Relaxed structures from a DFT study of these cases:
- HfCl4 adsorbed on a full inhibitor layer of butyl(dimethylamino)dimethylsilane (bound by SiMe2(nBu)(NMe2) → SiC8H20N* + ½ H2; 1.3 per nm²) on bare Cu(111)
- the reaction HfCl4 → HfCl3* + Cl* at a full inhibitor layer of butyl(dimethylamino)dimethylsilane (bound by SiMe2(nBu)(NMe2) → SiC8H20N* + ½ H2; 1.3 per nm²) on bare Cu(111)
- the reaction [C8H20NSi]* + HfCl4 → Cl* + [C8H20NSi]HfCl3* at a full inhibitor layer of butyl(dimethylamino)dimethylsilane (bound by SiMe2(nBu)(NMe2) → SiC8H20N* + ½ H2; 1.3 per nm²) on bare Cu(111)
- HfCl4 adsorbed on a full inhibitor layer of butyl(dimethylamino)dimethylsilane (bound by SiMe2(nBu)(NMe2) → SiC8H20N* + ½ H2; 1.3 per nm²), less one molecule per cell, on bare Cu(111)
- the reaction HfCl4 → HfCl3* + Cl* at a full inhibitor layer of butyl(dimethylamino)dimethylsilane (bound by SiMe2(nBu)(NMe2) → SiC8H20N* + ½ H2; 1.3 per nm²), less one molecule per cell, on bare Cu(111)

They can include metastable forms and reference structures, such as a clean host or a free molecule. Learned potentials proposed many of the starting structures, and made any amorphous part.

A slab (C16Cl4Cu108H40HfN2Si2), relaxed in r2SCAN+rVV10 with the first 54 atoms held:
173
Lattice="13.0813 0 0 -6.5407 11.3288 0 0 0 27.5" pbc="T T F"
Cu 2.907 0 6
Cu 7.267 0 6
Cu 11.628 0 6
Cu 0.727 1.259 6
Cu 5.087 1.259 6
Cu 9.448 1.259 6
Cu -1.454 2.518 6
Cu 2.907 2.518 6
Cu 7.267 2.518 6
Cu 0.727 3.776 6
Cu 5.087 3.776 6
Cu 9.448 3.776 6
Cu -1.454 5.035 6
Cu 2.907 5.035 6
Cu 7.267 5.035 6
Cu -3.634 6.294 6
Cu 0.727 6.294 6
Cu 5.087 6.294 6
Cu -1.454 7.553 6
Cu 2.907 7.553 6
Cu 7.267 7.553 6
Cu -3.634 8.811 6
Cu 0.727 8.811 6
Cu 5.087 8.811 6
Cu -5.814 10.07 6
Cu -1.453 10.07 6
Cu 2.907 10.07 6
Cu 1.454 0 8.055
Cu 5.814 0 8.055
Cu 10.174 0 8.055
Cu -0.727 1.259 8.055
Cu 3.634 1.259 8.055
Cu 7.994 1.259 8.055
Cu 1.454 2.518 8.055
Cu 5.814 2.518 8.055
Cu 10.174 2.518 8.055
Cu -0.727 3.776 8.055
Cu 3.634 3.776 8.055
Cu 7.994 3.776 8.055
Cu -2.907 5.035 8.055
Cu 1.454 5.035 8.055
Cu 5.814 5.035 8.055
Cu -0.727 6.294 8.055
Cu 3.634 6.294 8.055
Cu 7.994 6.294 8.055
Cu -2.907 7.553 8.055
Cu 1.454 7.553 8.055
Cu 5.814 7.553 8.055
Cu -5.087 8.811 8.055
Cu -0.727 8.811 8.055
Cu 3.634 8.811 8.055
Cu -2.907 10.07 8.055
Cu 1.454 10.07 8.055
Cu 5.814 10.07 8.055
Cu 2.163 1.24 10.108
Cu 6.516 1.219 10.148
Cu 10.89 1.235 10.076
Cu 0.004 2.497 10.119
Cu 4.359 2.482 10.111
Cu 8.706 2.494 10.071
Cu 2.162 3.775 10.114
Cu 6.526 3.76 10.079
Cu 10.898 3.772 10.094
Cu -0.014 5.021 10.08
Cu 4.343 5.017 10.084
Cu 8.716 5.031 10.128
Cu -2.204 6.255 10.122
Cu 2.155 6.264 10.103
Cu 6.518 6.27 10.085
Cu 0.002 7.523 10.077
Cu 4.355 7.531 10.061
Cu 8.712 7.496 10.109
Cu -2.191 8.801 10.062
Cu 2.179 8.79 10.07
Cu 6.536 8.804 10.12
Cu 4.358 10.042 10.096
Cu -4.382 10.066 10.1
Cu -0.006 10.071 10.124
Cu -2.202 11.316 10.071
Cu 2.135 11.304 10.129
Cu 6.532 11.311 10.109
Cu -1.444 7.567 12.037
Cu -3.672 8.748 12.041
Cu 9.445 1.235 12.096
Cu 7.251 2.52 12.088
Cu 11.594 2.472 12.079
Cu 2.887 2.56 12.105
Cu 9.422 3.73 12.087
Cu 5.081 3.759 12.118
Cu 7.24 5.012 12.118
Cu 5.073 6.267 12.146
Cu 2.89 7.518 12.106
Cu 7.24 7.499 12.125
Cu 0.739 8.784 12.088
Cu -1.473 10.036 12.09
Cu 2.899 10.02 12.11
Cu -3.628 11.314 12.128
Cu 5.042 11.302 12.109
Cu 5.028 1.209 12.211
Cu 0.711 1.282 12.175
Cu 0.72 3.782 12.165
Cu -1.422 4.989 12.164
Cu 2.937 5.052 12.184
Cu 0.712 6.276 12.174
Cu 5.054 8.752 12.163
Cu 7.243 10.009 12.178
Cu 7.278 0.008 12.341
Cu -3.596 6.242 12.318
C -2.147 11.191 13.808
C -0.392 5.151 13.922
H -1.91 10.111 13.967
Cl 0.815 0.017 14.115
H 0.197 6.044 14.197
H -3.173 11.269 14.204
H 9.996 3.219 14.271
H 0.225 4.307 14.279
H 5.738 2.941 14.429
H -3.527 8.377 14.438
N -3.159 6.296 14.52
Hf 4.058 7.16 14.498
H -1.807 7.928 14.522
N 7.18 0.146 14.585
H 2.004 9.873 14.624
H 9.165 0.832 14.663
H 7.944 2.111 14.72
H 0.314 9.378 14.721
H 8.23 5.039 14.775
H 7.895 6.769 14.808
H 3.16 2.087 14.941
H 3.633 3.759 14.903
C -2.809 7.679 14.889
Si 5.51 0.588 15.097
C 8.184 1.105 15.065
Si -1.859 5.153 15.081
C 8.607 6.002 15.122
Cl 4.797 9.285 15.128
C 1.032 10.133 15.052
H 11.079 1.378 15.196
H -0.667 2.475 15.245
C 10.458 3.457 15.246
C 5.299 2.43 15.299
C 3.813 2.819 15.44
C 11.408 2.318 15.653
Cl 2.06 6.979 15.719
Cl 5.45 5.795 15.787
H 9.624 3.506 15.957
H -2.833 7.827 15.977
H 1.12 10.089 16.145
H 8.256 1.107 16.164
H 5.862 2.794 16.167
H 8.644 6.004 16.221
H 1.68 4.28 16.427
H 1.268 2.565 16.488
H -0.833 6.751 16.714
H -1.298 9.98 16.658
C -1.411 11.064 16.723
C -1.289 5.76 16.761
C 3.353 2.988 16.882
C 1.876 3.344 16.954
H -2.451 11.266 16.992
H 0.143 0.801 17.103
H -0.524 5.081 17.143
C 11.493 2.115 17.164
H 5.148 11.286 17.186
H 3.952 3.775 17.35
H 5.758 0.092 17.544
C 12.227 0.837 17.544
H 3.547 2.073 17.45
H -2.103 5.788 17.49
H 10.475 2.084 17.571
H -1.106 2.981 17.629
H 1.538 3.462 17.986
H 12.335 0.749 18.627

A slab (C16Cu108H40N2Si2), relaxed in r2SCAN+rVV10 with the first 54 atoms held:
168
Lattice="13.0813 0 0 -6.5407 11.3288 0 0 0 25" pbc="T T F"
Cu 2.907 0 6
Cu 7.267 0 6
Cu 11.628 0 6
Cu 0.727 1.259 6
Cu 5.087 1.259 6
Cu 9.448 1.259 6
Cu -1.454 2.518 6
Cu 2.907 2.518 6
Cu 7.267 2.518 6
Cu 0.727 3.776 6
Cu 5.087 3.776 6
Cu 9.448 3.776 6
Cu -1.454 5.035 6
Cu 2.907 5.035 6
Cu 7.267 5.035 6
Cu -3.634 6.294 6
Cu 0.727 6.294 6
Cu 5.087 6.294 6
Cu -1.454 7.553 6
Cu 2.907 7.553 6
Cu 7.267 7.553 6
Cu -3.634 8.811 6
Cu 0.727 8.811 6
Cu 5.087 8.811 6
Cu -5.814 10.07 6
Cu -1.453 10.07 6
Cu 2.907 10.07 6
Cu 1.454 0 8.056
Cu 5.814 0 8.056
Cu 10.174 0 8.056
Cu -0.727 1.259 8.056
Cu 3.634 1.259 8.056
Cu 7.994 1.259 8.056
Cu 1.454 2.518 8.056
Cu 5.814 2.518 8.056
Cu 10.174 2.518 8.056
Cu -0.727 3.776 8.056
Cu 3.634 3.776 8.056
Cu 7.994 3.776 8.056
Cu -2.907 5.035 8.056
Cu 1.454 5.035 8.056
Cu 5.814 5.035 8.056
Cu -0.727 6.294 8.056
Cu 3.634 6.294 8.056
Cu 7.994 6.294 8.056
Cu -2.907 7.553 8.056
Cu 1.454 7.553 8.056
Cu 5.814 7.553 8.056
Cu -5.087 8.811 8.056
Cu -0.727 8.811 8.056
Cu 3.634 8.811 8.056
Cu -2.907 10.07 8.056
Cu 1.454 10.07 8.056
Cu 5.814 10.07 8.056
Cu 2.179 1.244 10.093
Cu 10.893 1.242 10.082
Cu -0.007 2.508 10.084
Cu 4.371 2.484 10.117
Cu 8.716 2.505 10.077
Cu -2.17 3.784 10.127
Cu 2.176 3.771 10.085
Cu 6.537 3.758 10.085
Cu -0.015 5.028 10.096
Cu 4.353 5.024 10.085
Cu 8.727 5.038 10.132
Cu -2.205 6.265 10.138
Cu 2.149 6.28 10.121
Cu 6.53 6.278 10.089
Cu -0.006 7.526 10.08
Cu 4.354 7.54 10.09
Cu 8.723 7.509 10.123
Cu -2.187 8.812 10.083
Cu 2.18 8.798 10.078
Cu 6.538 8.797 10.086
Cu -4.366 10.072 10.096
Cu -0.006 10.08 10.13
Cu 4.359 10.055 10.084
Cu -2.192 11.325 10.084
Cu 2.143 11.313 10.133
Cu 6.53 11.316 10.087
Cu 6.525 1.222 10.171
Cu 0.714 1.232 12.121
Cu 9.46 1.248 12.102
Cu 2.876 2.527 12.105
Cu 7.274 2.514 12.11
Cu 11.631 2.475 12.104
Cu 0.736 3.737 12.103
Cu 9.44 3.746 12.11
Cu 5.075 3.764 12.107
Cu 2.905 5.024 12.124
Cu 7.244 5.02 12.111
Cu 5.075 6.281 12.127
Cu 2.902 7.528 12.131
Cu 7.233 7.537 12.114
Cu -1.466 7.588 12.062
Cu -3.675 8.799 12.077
Cu 0.74 8.783 12.076
Cu 5.082 8.788 12.14
Cu 2.937 10.029 12.102
Cu -1.48 10.063 12.119
Cu 7.249 10.054 12.129
Cu 5.083 11.298 12.125
Cu 2.878 0.001 12.153
Cu 5.055 1.213 12.241
Cu -1.421 5.025 12.232
Cu 0.705 6.271 12.198
Cu 9.438 6.272 12.352
Cu 0.776 11.295 12.361
C 4.494 0.231 13.98
C -0.583 5.529 14.038
H -2.131 10.466 14.136
H 4.75 3.453 14.188
H -1.013 2.625 14.288
H -0.124 6.509 14.258
H 3.539 0.621 14.365
H 0.138 4.783 14.402
H 7.062 2.732 14.519
H 9.716 3.391 14.527
H -4.025 8.402 14.487
H 1.533 9.139 14.526
N -3.454 6.366 14.589
H -2.28 8.126 14.621
N 0.779 11.112 14.606
H -0.226 9.243 14.658
H 8.736 1.345 14.794
H 8.104 4.913 14.846
H 7.541 6.585 14.807
H 2.878 11.046 14.771
H 2.55 4.363 14.995
C -3.259 7.779 14.965
C 0.711 9.691 14.997
C 8.583 0.323 15.138
Si 5.858 0.685 15.156
H 11.092 1.521 15.216
H 1.098 1.665 15.188
C 5.191 3.518 15.203
Si -2.055 5.364 15.16
C 8.34 5.928 15.165
C 6.325 2.5 15.306
C 11.539 2.521 15.253
C 10.442 3.585 15.333
H 5.595 4.536 15.271
C 2.991 4.443 15.996
H 0.14 0.489 16.082
C 0.578 1.489 16.136
H 3.586 2.381 16.077
H 3.426 5.443 16.076
H -3.327 7.921 16.051
H 0.792 9.568 16.085
H 8.602 0.305 16.239
C 4.05 3.367 16.197
H 6.856 2.623 16.26
H 9.883 3.486 16.274
H 8.355 5.968 16.264
C -0.495 2.547 16.358
H -0.022 3.534 16.399
H 2.186 4.362 16.728
H -1.183 7.024 16.83
C 5.435 0.055 16.879
H 1.322 1.493 16.936
C -1.615 6.021 16.871
H -1.438 10.343 16.869
H 4.442 3.403 17.221
H 4.627 0.654 17.305
H -0.983 2.4 17.33
H -0.875 5.367 17.335
H -2.482 6.054 17.537
H 6.287 0.13 17.561

A slab (C16Cl4Cu108H40HfN2Si2), relaxed in r2SCAN+rVV10 with the first 54 atoms held:
173
Lattice="13.0813 0 0 -6.5407 11.3288 0 0 0 27.5" pbc="T T F"
Cu 2.907 0 6
Cu 7.267 0 6
Cu 11.628 0 6
Cu 0.727 1.259 6
Cu 5.087 1.259 6
Cu 9.448 1.259 6
Cu -1.454 2.518 6
Cu 2.907 2.518 6
Cu 7.267 2.518 6
Cu 0.727 3.776 6
Cu 5.087 3.776 6
Cu 9.448 3.776 6
Cu -1.454 5.035 6
Cu 2.907 5.035 6
Cu 7.267 5.035 6
Cu -3.634 6.294 6
Cu 0.727 6.294 6
Cu 5.087 6.294 6
Cu -1.454 7.553 6
Cu 2.907 7.553 6
Cu 7.267 7.553 6
Cu -3.634 8.811 6
Cu 0.727 8.811 6
Cu 5.087 8.811 6
Cu -5.814 10.07 6
Cu -1.453 10.07 6
Cu 2.907 10.07 6
Cu 1.454 0 8.055
Cu 5.814 0 8.055
Cu 10.174 0 8.055
Cu -0.727 1.259 8.055
Cu 3.634 1.259 8.055
Cu 7.994 1.259 8.055
Cu 1.454 2.518 8.055
Cu 5.814 2.518 8.055
Cu 10.174 2.518 8.055
Cu -0.727 3.776 8.055
Cu 3.634 3.776 8.055
Cu 7.994 3.776 8.055
Cu -2.907 5.035 8.055
Cu 1.454 5.035 8.055
Cu 5.814 5.035 8.055
Cu -0.727 6.294 8.055
Cu 3.634 6.294 8.055
Cu 7.994 6.294 8.055
Cu -2.907 7.553 8.055
Cu 1.454 7.553 8.055
Cu 5.814 7.553 8.055
Cu -5.087 8.811 8.055
Cu -0.727 8.811 8.055
Cu 3.634 8.811 8.055
Cu -2.907 10.07 8.055
Cu 1.454 10.07 8.055
Cu 5.814 10.07 8.055
Cu 2.176 1.246 10.095
Cu 6.504 1.248 10.112
Cu 10.893 1.251 10.08
Cu -0.009 2.507 10.083
Cu 4.362 2.48 10.133
Cu 8.711 2.508 10.069
Cu -2.173 3.794 10.126
Cu 2.173 3.768 10.08
Cu 6.531 3.762 10.079
Cu -0.018 5.023 10.098
Cu 4.35 5.018 10.084
Cu 8.721 5.04 10.13
Cu -2.209 6.279 10.14
Cu 2.168 6.296 10.141
Cu 6.528 6.28 10.083
Cu -0.01 7.527 10.081
Cu 4.353 7.547 10.116
Cu 8.723 7.516 10.114
Cu -2.174 8.796 10.122
Cu 2.193 8.798 10.101
Cu 6.521 8.804 10.107
Cu -4.36 10.064 10.084
Cu -0.016 10.064 10.078
Cu 4.357 10.052 10.118
Cu -2.188 11.326 10.1
Cu 2.186 11.303 10.099
Cu 6.533 11.32 10.088
Cu 11.637 0.027 12.112
Cu 0.716 1.246 12.133
Cu 9.444 1.263 12.103
Cu 2.885 2.517 12.122
Cu 7.255 2.504 12.107
Cu 11.622 2.512 12.109
Cu 0.73 3.731 12.107
Cu 5.075 3.736 12.129
Cu 9.43 3.742 12.104
Cu 2.904 4.997 12.127
Cu 7.223 4.995 12.108
Cu 5.085 6.238 12.112
Cu 7.23 7.533 12.1
Cu -1.462 7.551 12.149
Cu -3.666 8.794 12.083
Cu 0.712 8.816 12.056
Cu -1.457 10.06 12.137
Cu 7.264 10.066 12.123
Cu -3.669 11.327 12.127
Cu 0.743 11.322 12.082
Cu -1.454 5.049 12.238
Cu 0.725 6.257 12.153
Cu 2.886 7.506 12.189
Cu 5.119 8.802 12.191
Cu 2.895 10.095 12.179
Cu 5.079 1.2 12.329
Cu 9.37 6.263 12.332
C -0.942 6.226 13.916
C 4.521 0.118 14.027
H -1.051 7.329 14.062
Cl 3.642 8.84 14.12
H -1.825 10.358 14.139
H 3.429 0.193 14.215
H 7.861 1.33 14.307
H 0.068 6.024 14.306
H 0.703 10.071 14.325
H 10.319 3.258 14.522
N 9.299 6.237 14.64
H 8.173 8.025 14.623
H -0.251 3.354 14.652
H -3.166 8.264 14.746
H 11.702 1.162 14.821
H 3.347 2.989 14.838
H 5.865 3.083 14.81
H 8.237 4.411 14.756
H 4.446 5.196 14.83
H 7.227 5.858 14.752
H 1.951 5.052 14.923
H 1.116 1.248 14.994
C 8.165 5.434 15.128
Si -2.182 5.595 15.147
C -3.993 7.629 15.077
H 8.999 0.548 15.412
C 8.04 1.07 15.363
C 10.826 3.736 15.373
C 0.579 10.112 15.423
C -0.863 3.118 15.537
Si 5.212 0.847 15.571
C -0.894 1.603 15.705
C 5.323 2.699 15.687
C 3.917 3.318 15.721
C 3.933 4.841 15.735
H 2.538 6.509 15.728
H -0.285 9.507 15.706
C 2.527 5.419 15.78
H 1.506 9.673 15.833
N 6.939 0.195 15.876
C 0.497 1.008 15.866
H 8.08 1.993 15.946
H -6.078 11.249 15.958
H 8.118 5.421 16.228
H -4.086 7.701 16.17
H 10.22 3.522 16.265
H -0.344 3.567 16.394
H 11.562 1.344 16.567
H 3.365 2.955 16.597
H 5.883 3.007 16.579
H 4.524 5.194 16.589
H 2.002 5.115 16.691
H 0.991 1.416 16.754
C -1.772 6.316 16.837
H -1.649 7.401 16.809
H 3.235 0.482 16.928
C 4.273 0.155 17.044
H -2.292 10.391 17.06
H -0.828 5.896 17.194
H -2.537 6.087 17.585
Hf 0.955 11.114 17.899
H 4.592 0.512 18.029
Cl 3.216 10.68 18.012
Cl -0.123 9.325 18.887
Cl 7.113 1.749 19.05

A slab (C16Cl4Cu108H40HfN2Si2), relaxed in r2SCAN+rVV10 with the first 54 atoms held:
173
Lattice="13.0813 0 0 -6.5407 11.3288 0 0 0 27.5" pbc="T T F"
Cu 2.907 0 6
Cu 7.267 0 6
Cu 11.628 0 6
Cu 0.727 1.259 6
Cu 5.087 1.259 6
Cu 9.448 1.259 6
Cu -1.454 2.518 6
Cu 2.907 2.518 6
Cu 7.267 2.518 6
Cu 0.727 3.776 6
Cu 5.087 3.776 6
Cu 9.448 3.776 6
Cu -1.454 5.035 6
Cu 2.907 5.035 6
Cu 7.267 5.035 6
Cu -3.634 6.294 6
Cu 0.727 6.294 6
Cu 5.087 6.294 6
Cu -1.454 7.553 6
Cu 2.907 7.553 6
Cu 7.267 7.553 6
Cu -3.634 8.811 6
Cu 0.727 8.811 6
Cu 5.087 8.811 6
Cu -5.814 10.07 6
Cu -1.453 10.07 6
Cu 2.907 10.07 6
Cu 1.454 0 8.055
Cu 5.814 0 8.055
Cu 10.174 0 8.055
Cu -0.727 1.259 8.055
Cu 3.634 1.259 8.055
Cu 7.994 1.259 8.055
Cu 1.454 2.518 8.055
Cu 5.814 2.518 8.055
Cu 10.174 2.518 8.055
Cu -0.727 3.776 8.055
Cu 3.634 3.776 8.055
Cu 7.994 3.776 8.055
Cu -2.907 5.035 8.055
Cu 1.454 5.035 8.055
Cu 5.814 5.035 8.055
Cu -0.727 6.294 8.055
Cu 3.634 6.294 8.055
Cu 7.994 6.294 8.055
Cu -2.907 7.553 8.055
Cu 1.454 7.553 8.055
Cu 5.814 7.553 8.055
Cu -5.087 8.811 8.055
Cu -0.727 8.811 8.055
Cu 3.634 8.811 8.055
Cu -2.907 10.07 8.055
Cu 1.454 10.07 8.055
Cu 5.814 10.07 8.055
Cu 2.172 1.241 10.088
Cu 6.503 1.241 10.11
Cu 10.898 1.232 10.1
Cu -0.011 2.504 10.081
Cu 4.361 2.472 10.129
Cu 8.712 2.504 10.065
Cu -2.176 3.791 10.12
Cu 2.171 3.759 10.081
Cu 6.528 3.757 10.077
Cu -0.022 5.019 10.101
Cu 4.348 5.014 10.081
Cu 8.719 5.036 10.125
Cu -2.214 6.275 10.134
Cu 2.151 6.272 10.102
Cu 6.525 6.271 10.083
Cu -0.013 7.523 10.079
Cu 4.358 7.544 10.106
Cu 8.718 7.51 10.115
Cu -2.178 8.788 10.114
Cu 2.189 8.801 10.095
Cu 6.522 8.798 10.099
Cu -4.366 10.057 10.078
Cu -0.02 10.055 10.076
Cu 4.357 10.051 10.121
Cu -2.19 11.322 10.096
Cu 2.183 11.302 10.092
Cu 6.514 11.313 10.109
Cu 0.715 1.242 12.128
Cu 9.423 1.267 12.088
Cu 2.882 2.508 12.117
Cu 7.254 2.504 12.099
Cu 11.619 2.512 12.107
Cu 0.728 3.729 12.108
Cu 5.071 3.742 12.114
Cu 9.432 3.743 12.099
Cu 2.895 4.999 12.116
Cu 7.217 4.993 12.103
Cu 5.067 6.247 12.127
Cu 2.882 7.498 12.109
Cu 7.224 7.523 12.099
Cu -1.46 7.553 12.139
Cu -3.662 8.794 12.084
Cu 0.73 8.805 12.072
Cu 7.275 10.046 12.107
Cu -1.461 10.052 12.121
Cu -3.673 11.317 12.112
Cu 0.734 11.31 12.078
Cu 11.628 0.013 12.191
Cu -1.45 5.051 12.232
Cu 0.729 6.259 12.153
Cu 5.086 8.756 12.186
Cu 2.874 10.046 12.174
Cu 5.081 1.2 12.323
Cu 9.374 6.259 12.326
C -0.901 6.27 13.896
H -0.997 7.374 14.041
C 4.612 0.225 14.092
Cl 4.301 10.018 14.118
H -1.722 10.472 14.205
H 3.528 0.317 14.292
H 8.073 1.55 14.348
H 0.109 6.064 14.288
H 0.739 10.276 14.341
H 10.472 3.28 14.546
N 9.332 6.232 14.616
H 8.135 7.973 14.598
H 5.975 3.249 14.721
H -0.104 3.516 14.665
H 8.342 4.369 14.73
H 4.621 5.369 14.731
H 7.276 5.775 14.729
H -3.214 8.282 14.71
H 11.953 1.277 14.836
H 3.463 3.185 14.801
H 2.125 5.299 14.831
H 1.358 1.479 14.98
C -4.014 7.617 15.048
C 8.229 5.388 15.105
Si -2.129 5.647 15.137
C 8.202 1.315 15.415
C -2.125 3.792 15.39
C 0.778 10.345 15.442
H 9.162 0.814 15.547
Si 5.387 1.037 15.536
C 5.45 2.891 15.62
C -0.701 3.249 15.552
C 4.103 5.048 15.646
H 2.759 6.755 15.597
C -0.658 1.736 15.714
C 4.053 3.525 15.666
C 2.715 5.666 15.678
H -0.003 9.692 15.847
H 1.765 9.999 15.759
H 0.774 0.116 15.942
N 7.101 0.426 15.885
C 0.761 1.205 15.858
H 8.193 2.248 15.981
H -4.104 7.69 16.141
H 8.184 5.371 16.205
H 10.368 3.553 16.286
H -0.204 3.726 16.406
H 6.035 3.225 16.485
H 4.706 5.407 16.488
H 11.817 1.441 16.579
H 3.511 3.194 16.561
H 2.182 5.407 16.597
H 1.246 1.629 16.744
C -1.742 6.42 16.807
H -1.657 7.508 16.753
H 3.483 0.807 16.91
C 4.473 0.367 17.082
H -2.225 10.615 17.065
H -0.783 6.041 17.171
H -2.496 6.183 17.564
Hf 7.044 0.187 18.032
H 4.67 0.681 18.122
Cl 2.779 11.229 18.288
Cl -0.306 9.565 19.007
Cl 6.715 2.157 19.214

A slab (C8Cl4Cu108H20HfNSi), relaxed in r2SCAN+rVV10 with the first 54 atoms held:
143
Lattice="13.0813 0 0 -6.5407 11.3288 0 0 0 25" pbc="T T F"
Cu 2.907 0 6
Cu 7.267 0 6
Cu 11.628 0 6
Cu 0.727 1.259 6
Cu 5.087 1.259 6
Cu 9.448 1.259 6
Cu -1.454 2.518 6
Cu 2.907 2.518 6
Cu 7.267 2.518 6
Cu 0.727 3.776 6
Cu 5.087 3.776 6
Cu 9.448 3.776 6
Cu -1.454 5.035 6
Cu 2.907 5.035 6
Cu 7.267 5.035 6
Cu -3.634 6.294 6
Cu 0.727 6.294 6
Cu 5.087 6.294 6
Cu -1.454 7.553 6
Cu 2.907 7.553 6
Cu 7.267 7.553 6
Cu -3.634 8.811 6
Cu 0.727 8.811 6
Cu 5.087 8.811 6
Cu -5.814 10.07 6
Cu -1.453 10.07 6
Cu 2.907 10.07 6
Cu 1.454 0 8.056
Cu 5.814 0 8.056
Cu 10.174 0 8.056
Cu -0.727 1.259 8.056
Cu 3.634 1.259 8.056
Cu 7.994 1.259 8.056
Cu 1.454 2.518 8.056
Cu 5.814 2.518 8.056
Cu 10.174 2.518 8.056
Cu -0.727 3.776 8.056
Cu 3.634 3.776 8.056
Cu 7.994 3.776 8.056
Cu -2.907 5.035 8.056
Cu 1.454 5.035 8.056
Cu 5.814 5.035 8.056
Cu -0.727 6.294 8.056
Cu 3.634 6.294 8.056
Cu 7.994 6.294 8.056
Cu -2.907 7.553 8.056
Cu 1.454 7.553 8.056
Cu 5.814 7.553 8.056
Cu -5.087 8.811 8.056
Cu -0.727 8.811 8.056
Cu 3.634 8.811 8.056
Cu -2.907 10.07 8.056
Cu 1.454 10.07 8.056
Cu 5.814 10.07 8.056
Cu 2.173 1.242 10.089
Cu 6.531 1.241 10.091
Cu 10.885 1.241 10.087
Cu -0.007 2.5 10.081
Cu 4.353 2.504 10.092
Cu 8.709 2.508 10.077
Cu -2.174 3.79 10.12
Cu 2.183 3.774 10.123
Cu 6.53 3.762 10.084
Cu -0.017 5.022 10.097
Cu 4.336 5.029 10.123
Cu 8.723 5.043 10.132
Cu -2.211 6.28 10.14
Cu 2.151 6.251 10.099
Cu 6.526 6.278 10.088
Cu -0.006 7.536 10.088
Cu 8.723 7.516 10.135
Cu 4.37 7.551 10.069
Cu -2.177 8.781 10.114
Cu 2.175 8.811 10.075
Cu 6.522 8.799 10.11
Cu 4.35 10.045 10.123
Cu -4.365 10.052 10.081
Cu -0.012 10.056 10.096
Cu -2.191 11.316 10.088
Cu 2.175 11.306 10.112
Cu 6.529 11.312 10.094
Cu 2.894 7.528 12.016
Cu 11.634 0.015 12.115
Cu 0.73 1.23 12.126
Cu 5.077 1.235 12.13
Cu 9.427 1.248 12.114
Cu 2.909 2.478 12.122
Cu 7.253 2.495 12.122
Cu 11.617 2.499 12.103
Cu 0.722 3.714 12.094
Cu 5.078 3.745 12.122
Cu 9.431 3.733 12.096
Cu 7.208 5.003 12.101
Cu 7.236 7.536 12.115
Cu -1.459 7.56 12.15
Cu -3.647 8.808 12.111
Cu 0.745 8.816 12.12
Cu -1.46 10.062 12.126
Cu 7.273 10.054 12.111
Cu -3.637 11.306 12.131
Cu 0.705 11.32 12.141
Cu -1.445 5.038 12.21
Cu 0.72 6.28 12.152
Cu 5.065 6.299 12.154
Cu 5.08 8.781 12.216
Cu 2.881 10.063 12.181
Cu 2.9 5.017 12.268
Cu 9.382 6.246 12.351
C -0.866 6.226 13.842
H -0.971 7.32 14.046
H 0.134 6.011 14.254
H 10.515 3.2 14.432
Cl 4.297 9.731 14.397
N 9.363 6.126 14.541
Hf 3.448 7.342 14.546
H -0.051 3.41 14.562
H 7.323 5.576 14.622
H 8.114 7.834 14.609
H 11.914 1.194 14.674
H 8.451 4.21 14.673
Cl 2.698 5.007 14.723
H -3.236 8.191 14.734
H 1.348 1.328 14.754
C 8.284 5.232 15.015
C -4.019 7.489 15.035
Si -2.088 5.555 15.082
C -2.075 3.696 15.284
C -0.661 3.126 15.436
C 0.756 1.03 15.629
C -0.648 1.607 15.551
Cl 1.55 8.159 15.659
H -5.803 11.267 15.658
Cl 5.296 6.892 15.927
H 8.214 5.239 16.111
H -4.113 7.504 16.127
H 10.406 3.436 16.165
H -0.157 3.569 16.304
H 11.843 1.298 16.42
H 1.287 1.388 16.515
H -1.609 7.39 16.718
C -1.709 6.304 16.753
H -0.755 5.907 17.11
H -2.47 6.052 17.497
